Relaxed point defects in WBeSi10C12 (P-42m)

Each is one defect in a periodic cell, named by the atoms that it adds and removes. Nearby atoms may have rearranged, and its site needn't be the most stable one. Unless it was free, the lattice is the bulk crystal's, which may come from another functional.

W in place of one C atom (Be5C59Si50W6, charge +2), loosely relaxed in r2SCAN:
120
Lattice="-4.3623 -8.7246 0 -8.7246 4.3623 0 -4.3623 0 -13.2117" pbc="T T T"
W -8.723 -4.351 -13.192
Be -6.643 -2.328 -13.171
Be -10.879 -2.194 -13.2
W -13.04 -0.007 -13.201
W -8.699 0.006 -13.192
W -8.24 -7.158 -12.855
C -14.215 -5.462 -12.069
C -9.78 -5.565 -12.037
C -11.941 -3.277 -12.034
C -7.622 -3.278 -11.995
C -14.191 -1.127 -12.039
C -9.81 -1.113 -12.035
C -11.97 1.108 -12.02
C -7.623 1.12 -12.015
C -5.52 -1.151 -11.893
Si -15.353 -4.279 -11.057
Si -10.894 -4.4 -10.934
Si -6.535 -4.387 -10.925
Si -13.067 -2.204 -10.946
Si -8.73 -2.181 -10.925
Si -10.892 -0.007 -10.948
Si -6.582 0.001 -10.893
Si -13.083 2.156 -10.908
Si -8.754 2.201 -10.949
Si -8.813 -6.494 -10.678
C -12.007 -5.463 -9.854
C -14.203 -3.259 -9.884
C -9.809 -3.289 -9.855
C -11.985 -1.101 -9.864
C -9.82 1.097 -9.861
C -12.01 3.3 -9.881
C -7.616 -5.432 -9.782
C -5.453 -3.298 -9.84
C -7.653 -1.099 -9.826
C -5.514 1.067 -9.764
Si -13.109 -4.357 -8.785
Si -10.907 -2.19 -8.768
Si -6.541 -2.19 -8.758
Si -13.076 -0.013 -8.762
Si -8.74 0 -8.755
Si -10.905 2.2 -8.788
Si -6.522 -6.552 -8.743
Si -10.952 -6.537 -8.718
Si -8.725 -4.34 -8.725
Si -4.362 -0.018 -8.741
C -7.628 -7.64 -7.677
C -9.821 -5.451 -7.675
C -5.436 -5.458 -7.672
C -12.002 -3.274 -7.692
C -7.624 -3.264 -7.665
C -9.818 -1.097 -7.679
C -5.448 -1.104 -7.674
C -11.986 1.096 -7.696
C -7.656 1.084 -7.661
C -9.817 3.274 -7.689
Si -8.718 -6.545 -6.601
Si -10.908 -4.357 -6.599
Si -6.527 -4.36 -6.596
Si -13.074 -2.181 -6.596
Si -8.714 -2.178 -6.592
Si -4.349 -2.19 -6.601
Si -10.901 0.002 -6.604
Si -6.541 -0.006 -6.6
Si -8.733 2.183 -6.594
Si -10.898 4.357 -6.595
C -11.989 -5.457 -5.515
C -7.626 -5.448 -5.524
C -14.169 -3.272 -5.512
C -9.806 -3.272 -5.515
C -5.427 -3.274 -5.512
C -11.981 -1.089 -5.51
C -7.613 -1.097 -5.507
C -3.259 -1.101 -5.504
C -9.807 1.089 -5.504
C -5.446 1.086 -5.525
Si -6.534 -6.524 -4.455
Si -13.064 -4.356 -4.449
Si -8.712 -4.361 -4.437
Si -4.342 -4.359 -4.434
Si -10.882 -2.177 -4.44
Si -6.51 -2.187 -4.431
Si -8.706 -0.014 -4.445
Si -4.361 -0.003 -4.448
Si -10.899 2.163 -4.425
Si -6.518 2.182 -4.447
C -7.652 -7.597 -3.382
C -5.443 -5.439 -3.355
C -11.976 -3.271 -3.357
C -7.6 -3.277 -3.362
C -7.585 1.063 -3.362
C -9.808 -5.455 -3.349
C -3.238 -3.298 -3.311
C -9.782 -1.097 -3.345
C -5.411 -1.099 -3.328
C -9.795 3.284 -3.343
Si -4.35 -6.539 -2.331
Si -10.895 -4.367 -2.264
Si -6.527 -4.352 -2.255
Si -8.669 -2.187 -2.283
Si -2.213 0.076 -2.35
Si -8.677 2.119 -2.333
Si -8.722 -6.529 -2.248
Si -4.31 -2.193 -2.236
Si -10.861 -0.04 -2.232
Si -6.501 -0.018 -2.238
C -5.488 -7.54 -1.212
C -7.596 -5.471 -1.168
C -9.771 -3.274 -1.234
C -5.455 -3.251 -1.176
C -7.583 -1.122 -1.167
C -5.44 1.101 -1.16
C -7.576 3.244 -1.161
C -3.214 -5.546 -1.125
C -3.131 -1.083 -1.147
C -9.798 1.128 -1.149
W -0.596 -0.608 -0.435
Be -10.516 -2.015 -0.243
Be -6.591 -6.562 -0.01
W -8.707 -4.368 -0.001
Be -6.537 2.184 -0.006

W in place of one C atom (Be5C59Si50W6, charge +4, atomic moments summing to 1.5 μB), loosely relaxed in r2SCAN:
120
Lattice="-4.3623 -8.7246 0 -8.7246 4.3623 0 -4.3623 0 -13.2117" pbc="T T T"
Be -10.935 -6.539 -13.197
W -13.101 -4.357 -13.181
W -8.764 -4.426 -13.177
Be -6.817 -2.444 -13.202
Be -10.886 -2.178 -13.19
W -8.697 0.015 -13.18
W -12.995 0.091 -13.188
Be -10.87 2.184 -13.194
C -14.188 -5.485 -12.026
C -9.888 -5.496 -12.017
C -11.977 -3.255 -12.039
C -7.689 -3.331 -11.986
C -9.808 -1.102 -12.03
C -14.106 -1.017 -12.034
C -11.917 1.148 -11.985
C -7.622 1.118 -12.006
C -5.56 -1.204 -11.846
Si -8.738 -6.573 -10.96
Si -15.278 -4.362 -10.955
Si -10.927 -4.359 -10.918
Si -6.534 -4.374 -10.917
Si -13.058 -2.169 -10.94
Si -8.749 -2.185 -10.912
Si -10.868 0 -10.917
Si -6.593 0.002 -10.871
Si -13.069 2.145 -10.868
Si -8.725 2.184 -10.904
C -7.624 -5.49 -9.881
C -14.19 -3.249 -9.887
C -11.978 -1.089 -9.852
C -5.446 1.075 -9.86
C -12.001 3.292 -9.856
C -12.002 -5.45 -9.844
C -9.826 -3.278 -9.848
C -5.456 -3.293 -9.829
C -7.657 -1.107 -9.825
C -9.804 1.095 -9.833
Si -10.901 -6.534 -8.758
Si -6.541 -6.548 -8.76
Si -13.094 -4.356 -8.764
Si -8.723 -4.374 -8.773
Si -10.902 -2.181 -8.751
Si -10.894 2.188 -8.755
Si -6.543 -2.187 -8.748
Si -13.079 -0.012 -8.749
Si -8.728 -0.005 -8.737
Si -4.361 0.002 -8.747
C -7.629 -7.633 -7.68
C -9.804 -5.455 -7.688
C -5.45 -5.455 -7.682
C -12 -3.265 -7.683
C -7.63 -3.282 -7.688
C -9.814 -1.092 -7.667
C -5.448 -1.092 -7.679
C -11.994 1.098 -7.683
C -7.621 1.087 -7.682
C -9.815 3.281 -7.681
Si -6.542 -8.719 -6.597
Si -8.712 -6.539 -6.601
Si -10.894 -4.356 -6.608
Si -6.537 -4.358 -6.6
Si -13.085 -2.172 -6.601
Si -8.712 -2.185 -6.597
Si -4.36 -2.179 -6.593
Si -10.901 0.006 -6.598
Si -6.531 -0.002 -6.596
Si -8.711 2.185 -6.607
C -11.977 -5.455 -5.525
C -7.63 -5.438 -5.514
C -14.179 -3.258 -5.517
C -9.803 -3.265 -5.507
C -5.45 -3.266 -5.499
C -11.994 -1.075 -5.509
C -7.615 -1.095 -5.502
C -3.264 -1.09 -5.498
C -9.799 1.095 -5.509
C -5.434 1.088 -5.516
Si -6.54 -6.514 -4.453
Si -13.067 -4.345 -4.488
Si -10.891 -2.159 -4.454
Si -6.511 2.182 -4.46
Si -8.71 -4.352 -4.432
Si -4.358 -4.352 -4.433
Si -6.53 -2.179 -4.409
Si -8.705 -0.003 -4.445
Si -4.359 0 -4.432
Si -10.896 2.175 -4.443
C -7.643 -7.585 -3.353
C -11.988 -3.264 -3.39
C -7.576 1.073 -3.358
C -9.782 3.3 -3.37
C -9.801 -5.458 -3.345
C -5.46 -5.434 -3.334
C -7.636 -3.263 -3.304
C -3.254 -3.273 -3.32
C -9.801 -1.072 -3.326
C -5.421 -1.092 -3.304
Si -2.189 0.075 -2.368
Si -8.642 2.172 -2.374
Si -4.365 -6.538 -2.332
Si -10.9 -4.369 -2.342
Si -10.879 0.021 -2.254
Si -8.726 -6.525 -2.226
Si -6.541 -4.347 -2.221
Si -8.723 -2.156 -2.242
Si -4.32 -2.188 -2.233
Si -6.508 -0.008 -2.225
C -5.398 -7.614 -1.12
C -3.222 -5.562 -1.132
C -7.623 -5.456 -1.139
C -5.433 -3.253 -1.135
C -9.928 -3.244 -1.139
C -7.608 -1.102 -1.136
C -3.122 -1.082 -1.142
C -5.456 1.116 -1.137
C -9.805 1.232 -1.146
C -7.619 3.32 -1.132
W -0.857 -0.852 -0.425
W -12.131 -3.439 -0.167
Be -10.485 -1.785 -0.217

W in place of one C atom (Be5C59Si50W6, charge +6), loosely relaxed in r2SCAN:
120
Lattice="-4.3623 -8.7246 0 -8.7246 4.3623 0 -4.3623 0 -13.2117" pbc="T T T"
Be -10.936 -6.527 -13.164
W -13.095 -4.356 -13.192
W -8.76 -4.429 -13.192
Be -6.83 -2.445 -13.195
Be -10.88 -2.174 -13.191
W -8.695 0.018 -13.19
W -12.996 0.101 -13.183
Be -10.855 2.186 -13.165
C -14.132 -1.046 -12.059
C -14.203 -5.453 -12.021
C -9.856 -5.519 -12.013
C -11.972 -3.268 -12.043
C -7.698 -3.338 -11.99
C -9.805 -1.096 -12.035
C -7.62 1.123 -12.005
C -11.911 1.162 -11.984
C -5.561 -1.2 -11.836
Si -8.786 -6.527 -10.858
Si -15.23 -4.414 -10.858
Si -10.923 -4.36 -10.906
Si -6.538 -4.379 -10.922
Si -13.058 -2.173 -10.945
Si -8.751 -2.182 -10.91
Si -10.867 0 -10.915
Si -6.603 0.002 -10.86
Si -13.072 2.14 -10.858
Si -8.72 2.18 -10.892
C -7.614 -5.491 -9.867
C -14.189 -3.241 -9.875
C -11.981 -1.092 -9.861
C -11.999 -5.451 -9.84
C -9.825 -3.28 -9.849
C -5.462 -3.299 -9.834
C -7.659 -1.111 -9.824
C -9.807 1.096 -9.833
C -5.452 1.066 -9.843
C -12.008 3.284 -9.84
Si -8.729 -4.363 -8.756
Si -10.904 -2.18 -8.75
Si -10.912 -6.536 -8.736
Si -6.537 -6.545 -8.736
Si -13.084 -4.36 -8.746
Si -6.547 -2.191 -8.745
Si -13.081 -0.015 -8.749
Si -8.73 -0.008 -8.733
Si -4.364 -0.004 -8.723
Si -10.892 2.173 -8.735
C -7.629 -7.635 -7.676
C -9.806 -5.455 -7.685
C -5.448 -5.453 -7.675
C -11.997 -3.264 -7.68
C -7.631 -3.283 -7.683
C -9.817 -1.094 -7.668
C -5.451 -1.099 -7.676
C -11.998 1.091 -7.679
C -7.626 1.083 -7.677
C -9.814 3.28 -7.678
Si -8.714 -6.54 -6.599
Si -10.894 -4.356 -6.604
Si -6.536 -4.356 -6.596
Si -13.082 -2.171 -6.598
Si -8.715 -2.182 -6.595
Si -4.363 -2.182 -6.591
Si -10.901 0.002 -6.597
Si -6.533 -0.007 -6.594
Si -2.181 0.003 -6.593
Si -8.714 2.182 -6.602
C -11.976 -5.456 -5.525
C -7.63 -5.439 -5.516
C -14.178 -3.257 -5.518
C -9.805 -3.267 -5.503
C -5.452 -3.263 -5.496
C -11.994 -1.077 -5.503
C -7.616 -1.096 -5.5
C -3.267 -1.091 -5.499
C -9.802 1.092 -5.508
C -5.434 1.085 -5.518
Si -6.544 -6.516 -4.463
Si -13.072 -4.352 -4.5
Si -10.883 -2.152 -4.458
Si -8.703 -0.002 -4.453
Si -10.902 2.172 -4.455
Si -6.51 2.176 -4.469
Si -8.703 -4.351 -4.439
Si -4.358 -4.344 -4.441
Si -6.528 -2.174 -4.409
Si -4.363 -0.002 -4.436
C -7.642 -7.585 -3.355
C -9.783 -5.472 -3.355
C -11.992 -3.271 -3.386
C -7.574 1.076 -3.358
C -9.786 3.296 -3.38
C -5.472 -5.419 -3.347
C -7.635 -3.266 -3.303
C -3.258 -3.268 -3.319
C -9.8 -1.067 -3.327
C -5.423 -1.088 -3.298
Si -4.38 -6.515 -2.377
Si -10.872 -4.383 -2.381
Si -2.198 0.054 -2.393
Si -8.658 2.167 -2.399
Si -8.714 -2.148 -2.261
Si -10.873 0.034 -2.273
Si -8.717 -6.532 -2.224
Si -6.54 -4.343 -2.221
Si -4.324 -2.183 -2.235
Si -6.51 0 -2.226
C -5.347 -7.634 -1.142
C -3.217 -5.583 -1.133
C -7.605 -5.473 -1.128
C -9.948 -3.242 -1.139
C -5.436 -3.249 -1.132
C -7.622 -1.094 -1.134
C -3.114 -1.08 -1.141
C -5.472 1.134 -1.126
C -9.8 1.237 -1.146
C -7.635 3.373 -1.144
W -0.872 -0.871 -0.429
W -12.141 -3.429 -0.303
Be -10.427 -1.734 -0.312

W in place of one C atom (Be5C59Si50W6, charge -2), loosely relaxed in r2SCAN:
120
Lattice="-4.3623 -8.7246 0 -8.7246 4.3623 0 -4.3623 0 -13.2117" pbc="T T T"
Be -10.903 -2.227 -13.195
Be -6.534 -2.178 -13.158
W -8.718 -0.022 -13.193
W -12.996 0.094 -13.197
W -8.716 -4.467 -13.115
W -13.186 -4.343 -13.12
W -15.97 -2.885 -12.775
C -14.164 -1.061 -12.106
C -14.155 -5.605 -11.977
C -9.977 -5.449 -11.982
C -7.65 -3.272 -12.006
C -12.011 -3.247 -12.012
C -5.484 -1.156 -11.96
C -9.849 -1.13 -12.019
C -7.597 1.057 -12.018
C -11.927 1.151 -11.967
Si -8.751 -6.522 -10.999
Si -15.235 -4.382 -10.995
Si -6.565 -4.368 -10.947
Si -10.958 -4.346 -10.916
Si -13.108 -2.187 -10.95
Si -8.744 -2.192 -10.932
Si -10.891 -0.007 -10.929
Si -6.509 -0.043 -10.942
Si -8.685 2.125 -10.923
Si -13.092 2.213 -10.927
C -12.004 -1.096 -9.85
C -12.008 -5.467 -9.817
C -7.641 -5.443 -9.823
C -14.165 -3.272 -9.82
C -9.838 -3.272 -9.83
C -5.452 -3.292 -9.848
C -7.646 -1.109 -9.836
C -9.803 1.065 -9.822
C -5.458 1.087 -9.845
C -11.98 3.271 -9.836
Si -10.9 -6.555 -8.766
Si -6.554 -6.552 -8.771
Si -13.095 -4.367 -8.751
Si -8.729 -4.368 -8.759
Si -10.919 -2.188 -8.755
Si -6.549 -2.197 -8.772
Si -13.096 -0.011 -8.766
Si -8.724 -0.022 -8.753
Si -4.358 -0.001 -8.784
Si -10.903 2.178 -8.771
C -7.64 -7.643 -7.677
C -9.819 -5.462 -7.672
C -5.457 -5.464 -7.676
C -11.998 -3.282 -7.663
C -7.641 -3.277 -7.673
C -9.825 -1.103 -7.667
C -5.453 -1.1 -7.692
C -12 1.081 -7.684
C -7.637 1.077 -7.675
C -9.822 3.263 -7.671
Si -8.727 -6.557 -6.597
Si -10.909 -4.374 -6.59
Si -6.55 -4.374 -6.6
Si -13.098 -2.193 -6.591
Si -8.729 -2.195 -6.594
Si -4.37 -2.19 -6.607
Si -10.916 -0.009 -6.596
Si -6.544 -0.015 -6.605
Si -2.193 -0.009 -6.596
Si -8.729 2.171 -6.599
C -12.005 -5.467 -5.513
C -7.637 -5.464 -5.517
C -14.191 -3.284 -5.51
C -9.816 -3.283 -5.51
C -5.459 -3.28 -5.52
C -12.007 -1.097 -5.511
C -7.632 -1.107 -5.521
C -3.286 -1.104 -5.516
C -9.824 1.082 -5.519
C -5.462 1.073 -5.518
Si -8.719 -0.01 -4.452
Si -6.555 -6.554 -4.418
Si -13.099 -4.375 -4.427
Si -8.73 -4.382 -4.43
Si -4.386 -4.376 -4.428
Si -10.918 -2.195 -4.432
Si -6.543 -2.197 -4.429
Si -4.378 -0.015 -4.424
Si -10.917 2.174 -4.434
Si -6.545 2.17 -4.429
C -9.82 -5.457 -3.364
C -12.008 -3.281 -3.366
C -7.629 -3.293 -3.351
C -3.292 -3.277 -3.354
C -9.81 -1.091 -3.377
C -7.634 1.058 -3.367
C -3.304 1.08 -3.359
C -9.838 3.249 -3.355
C -5.466 -5.456 -3.35
C -5.459 -1.123 -3.334
Si -10.938 -4.377 -2.252
Si -8.697 -2.194 -2.292
Si -10.914 0.023 -2.293
Si -2.214 -0.005 -2.257
Si -8.716 2.159 -2.271
Si -4.384 -6.578 -2.245
Si -8.744 -6.539 -2.245
Si -6.561 -4.389 -2.213
Si -4.379 -2.225 -2.21
Si -6.539 -0.016 -2.25
C -5.576 -7.556 -1.257
C -7.557 3.16 -1.257
C -3.218 -5.508 -1.2
C -7.705 -5.436 -1.158
C -9.873 -3.209 -1.203
C -7.619 -1.13 -1.162
C -3.261 -1.141 -1.16
C -9.844 1.094 -1.17
C -5.461 1.077 -1.177
C -5.458 -3.324 -1.139
Be -10.289 -1.557 -0.657
W -8.807 4.29 -0.161
Be -6.587 -6.543 -0.006
Be -6.522 2.182 -0.003

W in place of one C atom (Be5C59Si50W6, charge +3, atomic moments summing to 0.8 μB), loosely relaxed in r2SCAN:
120
Lattice="-4.3623 -8.7246 0 -8.7246 4.3623 0 -4.3623 0 -13.2117" pbc="T T T"
Be -10.965 -6.557 -13.199
W -13.08 -4.365 -13.204
W -8.727 -4.34 -13.2
Be -6.655 -2.338 -13.17
Be -10.878 -2.184 -13.198
W -13.023 0.013 -13.194
W -8.698 0.008 -13.19
W -8.262 -7.173 -12.935
C -14.224 -5.454 -12.055
C -14.183 -1.122 -12.052
C -9.751 -5.586 -12.048
C -11.938 -3.287 -12.038
C -7.629 -3.283 -11.996
C -9.811 -1.112 -12.035
C -11.959 1.119 -12.01
C -7.626 1.121 -12.011
C -5.522 -1.156 -11.889
Si -15.349 -4.307 -11.007
Si -10.889 -4.403 -10.928
Si -6.535 -4.389 -10.927
Si -13.065 -2.207 -10.948
Si -8.732 -2.179 -10.922
Si -10.888 -0.008 -10.941
Si -6.588 -0.005 -10.888
Si -13.085 2.153 -10.899
Si -8.755 2.2 -10.939
Si -8.805 -6.525 -10.689
C -12 -5.467 -9.856
C -14.2 -3.261 -9.882
C -9.806 -3.295 -9.858
C -11.985 -1.105 -9.866
C -9.819 1.095 -9.855
C -12.016 3.291 -9.866
C -7.614 -5.451 -9.8
C -5.456 -3.302 -9.84
C -7.655 -1.104 -9.825
C -5.511 1.059 -9.769
Si -13.102 -4.36 -8.78
Si -10.907 -2.193 -8.766
Si -6.542 -2.193 -8.754
Si -13.077 -0.017 -8.76
Si -8.738 -0.004 -8.75
Si -10.904 2.192 -8.776
Si -6.521 -6.553 -8.738
Si -10.948 -6.542 -8.717
Si -8.723 -4.35 -8.73
Si -4.366 -0.022 -8.73
C -7.628 -7.641 -7.677
C -9.819 -5.455 -7.678
C -5.436 -5.459 -7.671
C -12.001 -3.276 -7.691
C -7.625 -3.272 -7.669
C -9.817 -1.101 -7.679
C -5.451 -1.108 -7.671
C -11.989 1.091 -7.692
C -7.653 1.081 -7.661
C -9.815 3.273 -7.689
Si -8.717 -6.544 -6.601
Si -10.905 -4.359 -6.599
Si -6.529 -4.361 -6.595
Si -13.073 -2.181 -6.595
Si -8.715 -2.183 -6.593
Si -4.352 -2.191 -6.599
Si -10.9 -0.001 -6.602
Si -6.541 -0.008 -6.597
Si -8.729 2.182 -6.594
Si -10.897 4.358 -6.597
C -11.987 -5.457 -5.515
C -7.628 -5.446 -5.521
C -14.17 -3.27 -5.512
C -9.806 -3.274 -5.513
C -5.431 -3.273 -5.509
C -11.982 -1.089 -5.507
C -7.614 -1.101 -5.507
C -3.259 -1.099 -5.506
C -9.805 1.089 -5.504
C -5.444 1.086 -5.525
Si -6.537 -6.523 -4.458
Si -13.064 -4.355 -4.456
Si -8.704 -0.014 -4.45
Si -8.714 -4.361 -4.435
Si -4.344 -4.355 -4.438
Si -10.882 -2.177 -4.444
Si -6.513 -2.186 -4.428
Si -4.361 -0.001 -4.45
Si -10.898 2.169 -4.434
Si -6.515 2.182 -4.449
C -7.652 -7.594 -3.378
C -5.449 -5.433 -3.355
C -11.98 -3.27 -3.359
C -7.607 -3.275 -3.35
C -7.581 1.059 -3.366
C -9.809 -5.453 -3.343
C -3.24 -3.287 -3.318
C -9.785 -1.094 -3.343
C -5.41 -1.096 -3.324
C -9.791 3.288 -3.343
Si -4.349 -6.526 -2.353
Si -2.211 0.078 -2.358
Si -10.903 -4.37 -2.268
Si -6.531 -4.349 -2.253
Si -8.676 -2.18 -2.279
Si -10.862 -0.019 -2.254
Si -8.669 2.118 -2.346
Si -8.723 -6.529 -2.246
Si -4.303 -2.182 -2.241
Si -6.499 -0.015 -2.238
C -5.474 -7.541 -1.203
C -7.594 -5.47 -1.156
C -9.804 -3.264 -1.212
C -5.45 -3.246 -1.179
C -7.585 -1.115 -1.16
C -5.441 1.104 -1.154
C -7.582 3.243 -1.16
C -3.218 -5.529 -1.142
C -3.115 -1.078 -1.143
C -9.794 1.132 -1.149
W -0.615 -0.639 -0.438
Be -10.482 -1.928 -0.289
Be -6.537 2.19 -0.003

W in place of one C atom (Be5C59Si50W6, charge +1, atomic moments summing to 0.7 μB), loosely relaxed in r2SCAN:
120
Lattice="-4.3623 -8.7246 0 -8.7246 4.3623 0 -4.3623 0 -13.2117" pbc="T T T"
W -8.711 -4.358 -13.181
Be -6.636 -2.336 -13.168
Be -10.874 -2.197 -13.205
W -8.701 0.002 -13.193
W -8.214 -7.158 -12.9
C -14.211 -5.464 -12.067
C -9.793 -5.567 -12.04
C -11.941 -3.275 -12.033
C -7.625 -3.282 -11.981
C -14.16 -1.097 -12.024
C -9.811 -1.114 -12.029
C -11.965 1.107 -12.015
C -7.623 1.113 -12.015
C -5.566 -1.209 -11.888
Si -15.36 -4.271 -11.07
Si -8.752 2.198 -10.951
Si -10.892 -4.406 -10.944
Si -6.533 -4.39 -10.921
Si -13.062 -2.198 -10.947
Si -8.73 -2.183 -10.923
Si -10.894 -0.004 -10.949
Si -6.576 -0.013 -10.899
Si -13.09 2.15 -10.913
Si -8.793 -6.512 -10.719
C -12.005 -5.464 -9.854
C -14.203 -3.258 -9.888
C -9.811 -3.293 -9.855
C -11.981 -1.101 -9.857
C -9.819 1.096 -9.858
C -12.013 3.301 -9.886
C -7.621 -5.437 -9.785
C -5.452 -3.302 -9.828
C -7.657 -1.099 -9.819
C -5.503 1.066 -9.774
Si -13.109 -4.358 -8.791
Si -10.906 -2.193 -8.769
Si -6.541 -2.191 -8.757
Si -13.075 -0.015 -8.759
Si -8.74 0 -8.755
Si -10.907 2.202 -8.794
Si -6.525 -6.552 -8.748
Si -10.944 -6.542 -8.729
Si -8.724 -4.346 -8.731
Si -4.364 -0.018 -8.747
C -7.629 -7.642 -7.677
C -9.821 -5.454 -7.676
C -5.437 -5.461 -7.67
C -12.003 -3.276 -7.692
C -7.627 -3.266 -7.664
C -9.818 -1.098 -7.677
C -5.449 -1.104 -7.673
C -11.986 1.097 -7.696
C -7.653 1.084 -7.664
C -9.818 3.275 -7.691
Si -8.719 -6.546 -6.601
Si -10.908 -4.36 -6.601
Si -6.529 -4.362 -6.596
Si -13.075 -2.183 -6.595
Si -8.715 -2.178 -6.591
Si -4.35 -2.189 -6.602
Si -10.901 0.002 -6.604
Si -6.54 -0.004 -6.599
Si -8.731 2.184 -6.598
Si -10.899 4.358 -6.597
C -11.991 -5.457 -5.517
C -7.627 -5.45 -5.522
C -14.17 -3.272 -5.512
C -9.808 -3.274 -5.517
C -5.428 -3.275 -5.513
C -11.983 -1.089 -5.511
C -7.613 -1.095 -5.506
C -3.26 -1.1 -5.507
C -9.806 1.089 -5.509
C -5.447 1.087 -5.522
Si -6.535 -6.527 -4.449
Si -13.069 -4.359 -4.447
Si -8.713 -4.361 -4.435
Si -4.342 -4.358 -4.43
Si -10.884 -2.178 -4.439
Si -6.51 -2.187 -4.43
Si -8.707 -0.008 -4.441
Si -4.36 -0.003 -4.445
Si -10.897 2.166 -4.426
Si -6.523 2.183 -4.441
C -7.651 -7.601 -3.379
C -5.444 -5.439 -3.355
C -11.978 -3.272 -3.359
C -7.601 -3.277 -3.364
C -9.782 -1.098 -3.352
C -7.595 1.073 -3.355
C -9.799 3.283 -3.354
C -9.811 -5.452 -3.348
C -3.236 -3.297 -3.315
C -5.41 -1.099 -3.331
Si -4.347 -6.535 -2.325
Si -10.898 -4.365 -2.256
Si -6.525 -4.348 -2.251
Si -8.669 -2.184 -2.281
Si -2.206 0.07 -2.338
Si -8.688 2.139 -2.309
Si -8.724 -6.529 -2.247
Si -4.31 -2.197 -2.231
Si -10.856 -0.039 -2.228
Si -6.503 -0.016 -2.241
C -5.509 -7.533 -1.22
C -7.605 -5.463 -1.168
C -9.775 -3.264 -1.232
C -5.45 -3.254 -1.176
C -7.573 -1.13 -1.174
C -9.809 1.128 -1.151
C -5.441 1.099 -1.164
C -3.203 -5.537 -1.139
C -3.135 -1.086 -1.143
C -7.573 3.248 -1.15
W -0.582 -0.574 -0.382
Be -10.497 -1.976 -0.231
Be -6.595 -6.564 -0.015
W -8.713 -4.362 0
W -8.675 -0.004 -0.005
Be -6.542 2.181 -0.005

W in place of one C atom (Be5C59Si50W6, charge +5, atomic moments summing to 0.8 μB), loosely relaxed in r2SCAN:
120
Lattice="-4.3623 -8.7246 0 -8.7246 4.3623 0 -4.3623 0 -13.2117" pbc="T T T"
Be -10.932 -6.535 -13.189
W -8.757 -4.434 -13.193
W -13.103 -4.349 -13.192
Be -6.838 -2.462 -13.209
Be -10.881 -2.175 -13.195
W -8.692 0.015 -13.192
W -13.002 0.093 -13.195
Be -10.868 2.19 -13.185
C -9.849 -5.531 -12.014
C -14.214 -5.449 -12.021
C -11.968 -3.267 -12.04
C -7.693 -3.342 -11.987
C -9.806 -1.097 -12.035
C -14.107 -1.027 -12.034
C -7.623 1.128 -12.008
C -11.919 1.157 -11.99
C -5.563 -1.2 -11.837
Si -8.744 -6.552 -10.883
Si -15.249 -4.375 -10.879
Si -10.917 -4.368 -10.915
Si -6.529 -4.375 -10.916
Si -13.05 -2.171 -10.939
Si -8.748 -2.184 -10.914
Si -10.869 0.004 -10.92
Si -6.6 0.008 -10.866
Si -13.067 2.144 -10.864
Si -8.728 2.189 -10.902
C -7.61 -5.487 -9.864
C -9.822 -3.283 -9.85
C -14.182 -3.24 -9.871
C -11.974 -1.088 -9.855
C -11.998 -5.451 -9.844
C -5.456 -3.291 -9.829
C -7.656 -1.108 -9.827
C -9.807 1.1 -9.836
C -5.444 1.069 -9.847
C -12.005 3.293 -9.845
Si -13.082 -4.356 -8.752
Si -8.722 -4.365 -8.761
Si -10.899 -2.18 -8.751
Si -10.906 -6.536 -8.745
Si -6.531 -6.542 -8.738
Si -6.544 -2.187 -8.745
Si -13.076 -0.011 -8.748
Si -8.729 -0.004 -8.738
Si -4.363 -0.002 -8.727
Si -10.892 2.181 -8.743
C -7.626 -7.633 -7.676
C -9.804 -5.454 -7.688
C -5.445 -5.449 -7.674
C -11.994 -3.264 -7.681
C -7.629 -3.28 -7.684
C -9.813 -1.092 -7.67
C -5.449 -1.096 -7.674
C -11.994 1.097 -7.68
C -7.624 1.086 -7.68
C -9.812 3.282 -7.68
Si -6.54 -8.72 -6.593
Si -8.713 -6.538 -6.599
Si -10.89 -4.355 -6.605
Si -6.535 -4.353 -6.595
Si -13.079 -2.169 -6.598
Si -8.712 -2.181 -6.596
Si -4.361 -2.18 -6.589
Si -10.898 0.006 -6.598
Si -6.533 -0.004 -6.594
Si -8.713 2.184 -6.604
C -11.975 -5.455 -5.526
C -7.631 -5.436 -5.515
C -14.177 -3.256 -5.518
C -9.801 -3.265 -5.508
C -5.45 -3.263 -5.495
C -11.991 -1.074 -5.507
C -7.615 -1.095 -5.501
C -3.265 -1.089 -5.499
C -9.799 1.094 -5.508
C -5.435 1.088 -5.519
Si -6.543 -6.514 -4.46
Si -13.068 -4.347 -4.495
Si -10.884 -2.155 -4.46
Si -6.511 2.179 -4.465
Si -8.706 -4.349 -4.434
Si -4.357 -4.347 -4.437
Si -6.53 -2.175 -4.408
Si -8.704 -0.004 -4.449
Si -4.363 0 -4.436
Si -10.898 2.175 -4.449
C -7.648 -7.582 -3.359
C -9.794 -5.464 -3.35
C -11.986 -3.263 -3.397
C -7.574 1.073 -3.36
C -9.785 3.299 -3.376
C -5.468 -5.426 -3.342
C -7.636 -3.263 -3.302
C -3.255 -3.27 -3.321
C -9.801 -1.07 -3.327
C -5.422 -1.089 -3.302
Si -4.369 -6.523 -2.362
Si -10.883 -4.369 -2.362
Si -2.198 0.068 -2.387
Si -8.651 2.166 -2.391
Si -10.88 0.021 -2.264
Si -8.722 -6.527 -2.226
Si -6.542 -4.344 -2.222
Si -8.723 -2.152 -2.249
Si -4.324 -2.187 -2.237
Si -6.509 -0.005 -2.225
C -9.811 1.231 -1.153
C -5.384 -7.636 -1.142
C -3.219 -5.573 -1.137
C -7.615 -5.464 -1.13
C -5.436 -3.252 -1.135
C -9.939 -3.237 -1.14
C -7.611 -1.101 -1.137
C -3.121 -1.086 -1.148
C -5.464 1.126 -1.13
C -7.637 3.343 -1.141
W -0.892 -0.89 -0.437
W -12.177 -3.455 -0.272
Be -10.495 -1.795 -0.203
